Relaxed structures: P4/mmm TiAl(110) on F-43m VFeSb(100)

2 cells of TiAl(110) on 2 of VFeSb(100), with [1-11] along [001]; the film is strained by +2.2% and −0.1% in the plane and −1.0% along its normal. The learned potential PET-MAD placed the film on the substrate, for up to three pairs of terminations. DFT then relaxed up to 6 Å on each side of the interface, with the rest of the substrate held and the rest of the film rigid, and the same atoms of each slab alone.

The interface (12 Al, 16 Fe, 16 Sb, 12 Ti and 16 V atoms), relaxed in r2SCAN+rVV10:
72
Lattice="4.0576 4.0576 0 -4.0576 4.0576 0 0 0 48" pbc="T T F"
Fe -0.001 6.089 7.193
Sb -0.007 0.325 8.117
Sb -0.006 3.736 8.117
V -1.723 6.091 8.495
V 1.704 6.089 8.496
Fe -2.034 4.061 9.735
Fe 2.025 4.059 9.734
V 0 0.003 11.117
V 0 4.06 11.117
Sb -2.029 2.031 11.213
Sb 2.028 2.03 11.213
Fe 0 2.029 12.609
Fe 0 6.086 12.609
Sb 0 0 14.044
V -2.029 2.029 14.044
V 2.029 2.029 14.044
Sb 0 4.058 14.044
Fe -2.029 4.058 15.478
Fe 2.029 4.058 15.478
V 0 0 16.913
Sb -2.029 2.029 16.913
Sb 2.029 2.029 16.913
V 0 4.058 16.913
Fe 0 2.029 18.347
Fe 0 6.086 18.347
Sb 0 0 19.782
V -2.029 2.029 19.782
V 2.029 2.029 19.782
Sb 0 4.058 19.782
Fe -2.029 4.058 21.217
Fe 2.029 4.058 21.217
V 0 0 22.651
Sb -2.029 2.029 22.651
Sb 2.029 2.029 22.651
V 0 4.058 22.651
Fe 0 2.029 24.086
Fe 0 6.086 24.086
Sb 0.001 0.002 25.516
V -2.029 2.029 25.522
Sb 0.002 4.056 25.516
V -2.025 6.086 25.522
Fe -2.027 4.056 26.947
Fe 2.03 4.056 26.949
V 0.005 0.116 28.399
V 0.006 3.938 28.399
Sb -1.878 6.084 28.386
Sb 1.889 6.086 28.386
Fe 0.006 2.026 29.742
Al 0.006 4.065 31.137
Ti -1.983 6.083 31.107
Ti 1.996 6.082 31.107
Al 0.007 8.101 31.136
Al -2.022 4.054 33.042
Al 2.036 4.053 33.042
Ti 0.007 2.025 33.055
Ti 0.007 6.082 33.125
Ti -2.012 2.024 35.038
Al 0.007 4.05 35.024
Al -4.05 4.057 35.024
Ti -2.031 6.083 35.038
Ti 0.007 2.025 36.977
Al -2.021 4.052 36.98
Al 2.037 4.052 36.98
Ti 0.007 6.083 36.977
Ti -2.022 2.022 38.916
Ti -2.022 6.08 38.916
Al -4.05 4.052 38.96
Al 0.008 4.052 38.96
Ti 0.004 2.02 40.866
Al -2.022 4.048 40.873
Al 2.036 4.048 40.873
Ti 0.004 6.077 40.866

The strained slab of P4/mmm TiAl(110) alone (12 Al and 12 Ti atoms), relaxed in r2SCAN+rVV10:
24
Lattice="4.0576 4.0576 0 -4.0576 4.0576 0 0 0 23.04" pbc="T T F"
Al -4.049 4.052 6.639
Al 0.009 4.05 6.639
Ti -2.023 2.023 6.661
Ti -2.018 6.08 6.661
Al -2.019 4.051 8.544
Al 2.038 4.051 8.544
Ti 0.01 2.023 8.608
Ti 0.01 6.08 8.607
Al -4.046 4.052 10.54
Al 0.011 4.051 10.54
Ti -2.018 2.023 10.555
Ti -2.018 6.081 10.555
Ti 0.011 2.024 12.487
Al -2.017 4.051 12.49
Al 2.041 4.051 12.49
Ti 0.011 6.082 12.487
Ti -2.018 2.021 14.427
Ti -2.018 6.079 14.427
Al -4.046 4.051 14.471
Al 0.012 4.051 14.471
Ti 0.008 2.018 16.377
Al -2.018 4.047 16.384
Al 2.039 4.047 16.384
Ti 0.008 6.076 16.377
